Relaxed surfaces of HfGe (Pnma)

Miller indices refer to the conventional cell with roughly a = 7.0 Å, b = 3.9 Å, c = 5.4 Å. A slab's termination, or an adsorbate's site, needn't be the most stable one. Unless it was free, the lattice is the bulk crystal's, which may come from another functional.

A (210) slab (16 Ge and 16 Hf atoms), relaxed in r2SCAN:
32
Lattice="5.3296 0 0 0 10.4761 0 0 0 23.5999" pbc="T T F"
Ge 4.484 4.742 7.344
Ge 3.51 9.98 7.344
Hf 3.376 2.162 7.841
Hf 4.618 7.401 7.841
Ge 0.789 2.804 7.925
Ge 1.875 8.042 7.925
Hf 0.71 0.062 8.268
Hf 1.955 5.3 8.268
Ge 4.579 1.789 10.178
Hf 4.608 4.52 10.179
Ge 3.415 7.027 10.178
Hf 3.387 9.758 10.179
Hf 1.964 2.406 10.692
Hf 0.701 7.644 10.692
Ge 1.785 5.116 10.942
Ge 0.879 10.354 10.942
Ge 3.544 4.137 12.658
Ge 4.45 9.375 12.658
Hf 4.629 1.609 12.908
Hf 3.366 6.847 12.908
Ge 1.914 2.226 13.422
Hf 0.722 4.733 13.421
Ge 0.751 7.464 13.422
Hf 1.943 9.971 13.421
Hf 3.375 3.953 15.331
Hf 4.619 9.191 15.331
Ge 3.454 1.211 15.675
Ge 4.54 6.449 15.675
Hf 0.712 1.852 15.759
Hf 1.953 7.09 15.759
Ge 0.845 4.51 16.256
Ge 1.819 9.748 16.256

A (210) slab with H added as an adsorbate (32 Ge, 1 H and 32 Hf atoms), relaxed in r2SCAN with the first 32 atoms held:
65
Lattice="-10.6591 0 0 -5.3296 -10.4761 0 0 0 23.5999" pbc="T T F"
Ge -11.505 -5.734 6.094
Ge -6.175 -5.734 6.094
Ge -7.149 -0.496 6.094
Ge -1.819 -0.496 6.094
Hf -12.612 -8.314 6.591
Hf -7.283 -8.314 6.591
Hf -11.371 -3.076 6.591
Hf -6.041 -3.076 6.591
Ge -9.87 -7.672 6.675
Ge -4.54 -7.672 6.675
Ge -8.784 -2.434 6.675
Ge -3.454 -2.434 6.675
Hf -15.278 -10.414 7.018
Hf -9.949 -10.414 7.018
Hf -8.705 -5.176 7.018
Hf -3.375 -5.176 7.018
Ge -11.41 -8.687 8.928
Ge -6.08 -8.687 8.928
Hf -11.381 -5.956 8.929
Hf -6.051 -5.956 8.929
Ge -7.244 -3.449 8.928
Ge -1.914 -3.449 8.928
Hf -7.272 -0.718 8.929
Hf -1.943 -0.718 8.929
Hf -14.025 -8.07 9.442
Hf -8.695 -8.07 9.442
Hf -9.958 -2.832 9.442
Hf -4.629 -2.832 9.442
Ge -8.874 -5.36 9.692
Ge -3.544 -5.36 9.692
Ge -9.78 -0.122 9.692
Ge -4.45 -0.122 9.692
Ge -7.127 -6.352 11.395
Ge -12.449 -6.347 11.407
Ge -6.197 -1.113 11.437
Ge -0.875 -1.107 11.41
Hf -6.02 -8.874 11.645
Hf -7.302 -3.632 11.646
Hf -11.357 -8.878 11.663
Hf -1.962 -3.634 11.666
Ge -8.743 -8.256 12.158
Ge -14.07 -8.249 12.163
Hf -9.944 -5.747 12.173
Hf -4.617 -5.748 12.163
Ge -9.91 -3.014 12.174
Ge -4.566 -3.014 12.173
Hf -8.719 -0.503 12.157
Hf -3.372 -0.511 12.189
Hf -12.613 -6.536 14.08
Hf -7.298 -6.538 14.064
Hf -5.986 -1.33 14.146
Hf -0.699 -1.289 14.094
Ge -6.166 -4.107 14.317
Ge -12.5 -9.286 14.431
Ge -7.141 -9.226 14.387
Ge -11.458 -4.035 14.42
Hf -9.914 -8.625 14.515
Hf -4.573 -8.609 14.511
Hf -8.711 -3.398 14.512
Hf -3.398 -3.347 14.515
Ge -9.812 -5.963 15.019
Ge -4.479 -5.951 15.01
Ge -8.823 -0.733 15
Ge -3.374 -0.603 15.05
H -4.758 -2.231 15.396

A (210) slab with H added as an adsorbate (32 Ge, 1 H and 32 Hf atoms), relaxed in r2SCAN with the first 32 atoms held:
65
Lattice="-10.6591 0 0 -5.3296 -10.4761 0 0 0 23.5999" pbc="T T F"
Ge -11.505 -5.734 6.094
Ge -6.175 -5.734 6.094
Ge -7.149 -0.496 6.094
Ge -1.819 -0.496 6.094
Hf -12.612 -8.314 6.591
Hf -7.283 -8.314 6.591
Hf -11.371 -3.076 6.591
Hf -6.041 -3.076 6.591
Ge -9.87 -7.672 6.675
Ge -4.54 -7.672 6.675
Ge -8.784 -2.434 6.675
Ge -3.454 -2.434 6.675
Hf -15.278 -10.414 7.018
Hf -9.949 -10.414 7.018
Hf -8.705 -5.176 7.018
Hf -3.375 -5.176 7.018
Ge -11.41 -8.687 8.928
Ge -6.08 -8.687 8.928
Hf -11.381 -5.956 8.929
Hf -6.051 -5.956 8.929
Ge -7.244 -3.449 8.928
Ge -1.914 -3.449 8.928
Hf -7.272 -0.718 8.929
Hf -1.943 -0.718 8.929
Hf -14.025 -8.07 9.442
Hf -8.695 -8.07 9.442
Hf -9.958 -2.832 9.442
Hf -4.629 -2.832 9.442
Ge -8.874 -5.36 9.692
Ge -3.544 -5.36 9.692
Ge -9.78 -0.122 9.692
Ge -4.45 -0.122 9.692
Ge -12.445 -6.33 11.409
Ge -7.115 -6.335 11.4
Ge -6.196 -1.105 11.408
Ge -0.881 -1.096 11.41
Hf -1.963 -3.623 11.645
Hf -11.36 -8.862 11.657
Hf -6.028 -8.862 11.651
Hf -7.287 -3.624 11.66
Ge -14.073 -8.245 12.167
Ge -8.747 -8.241 12.167
Hf -9.939 -5.73 12.168
Hf -4.606 -5.733 12.163
Ge -9.9 -2.999 12.176
Ge -4.564 -3.016 12.228
Hf -8.702 -0.499 12.168
Hf -3.383 -0.498 12.167
Hf -12.615 -6.513 14.076
Hf -7.272 -6.505 14.067
Hf -6.032 -1.254 14.082
Hf -0.69 -1.251 14.082
Ge -12.533 -9.248 14.433
Ge -7.211 -9.247 14.41
Ge -11.43 -4.019 14.382
Ge -6.101 -4.011 14.41
Hf -9.95 -8.601 14.506
Hf -4.623 -8.615 14.5
Hf -8.686 -3.373 14.511
Hf -3.353 -3.366 14.713
Ge -4.5 -5.977 14.978
Ge -9.803 -5.945 14.995
Ge -8.824 -0.715 15.005
Ge -3.495 -0.671 15.011
H -3.467 -3.449 16.557

A (210) slab with N added as an adsorbate (32 Ge, 32 Hf and 1 N atoms), relaxed in r2SCAN with the first 32 atoms held:
65
Lattice="-10.6591 0 0 -5.3296 -10.4761 0 0 0 23.5999" pbc="T T F"
Ge -11.505 -5.734 6.094
Ge -6.175 -5.734 6.094
Ge -7.149 -0.496 6.094
Ge -1.819 -0.496 6.094
Hf -12.612 -8.314 6.591
Hf -7.283 -8.314 6.591
Hf -11.371 -3.076 6.591
Hf -6.041 -3.076 6.591
Ge -9.87 -7.672 6.675
Ge -4.54 -7.672 6.675
Ge -8.784 -2.434 6.675
Ge -3.454 -2.434 6.675
Hf -15.278 -10.414 7.018
Hf -9.949 -10.414 7.018
Hf -8.705 -5.176 7.018
Hf -3.375 -5.176 7.018
Ge -11.41 -8.687 8.928
Ge -6.08 -8.687 8.928
Hf -11.381 -5.956 8.929
Hf -6.051 -5.956 8.929
Ge -7.244 -3.449 8.928
Ge -1.914 -3.449 8.928
Hf -7.272 -0.718 8.929
Hf -1.943 -0.718 8.929
Hf -14.025 -8.07 9.442
Hf -8.695 -8.07 9.442
Hf -9.958 -2.832 9.442
Hf -4.629 -2.832 9.442
Ge -8.874 -5.36 9.692
Ge -3.544 -5.36 9.692
Ge -9.78 -0.122 9.692
Ge -4.45 -0.122 9.692
Ge -12.446 -6.341 11.395
Ge -6.219 -1.101 11.402
Ge -0.879 -1.097 11.405
Ge -7.115 -6.331 11.462
Hf -7.303 -3.628 11.645
Hf -11.376 -8.871 11.662
Hf -6.018 -8.857 11.651
Hf -1.968 -3.624 11.666
Ge -14.086 -8.244 12.192
Ge -8.76 -8.243 12.155
Hf -9.945 -5.741 12.175
Hf -4.586 -5.725 12.171
Ge -9.909 -3.009 12.17
Ge -4.585 -3.005 12.173
Hf -8.723 -0.495 12.175
Hf -3.399 -0.501 12.159
Hf -12.572 -6.531 14.063
Hf -0.705 -1.307 14.075
Hf -6.053 -1.236 14.069
Hf -7.203 -6.544 14.23
Ge -7.279 -9.354 14.25
Ge -6.105 -3.954 14.336
Ge -12.543 -9.259 14.438
Ge -11.439 -4.033 14.432
Hf -9.955 -8.612 14.509
Hf -8.697 -3.374 14.511
Hf -3.357 -3.341 14.52
Hf -4.66 -8.544 14.603
Ge -9.793 -5.958 15.023
Ge -8.849 -0.72 15.03
Ge -3.541 -0.721 15.02
Ge -4.293 -5.807 15.13
N -5.687 -7.053 15.527
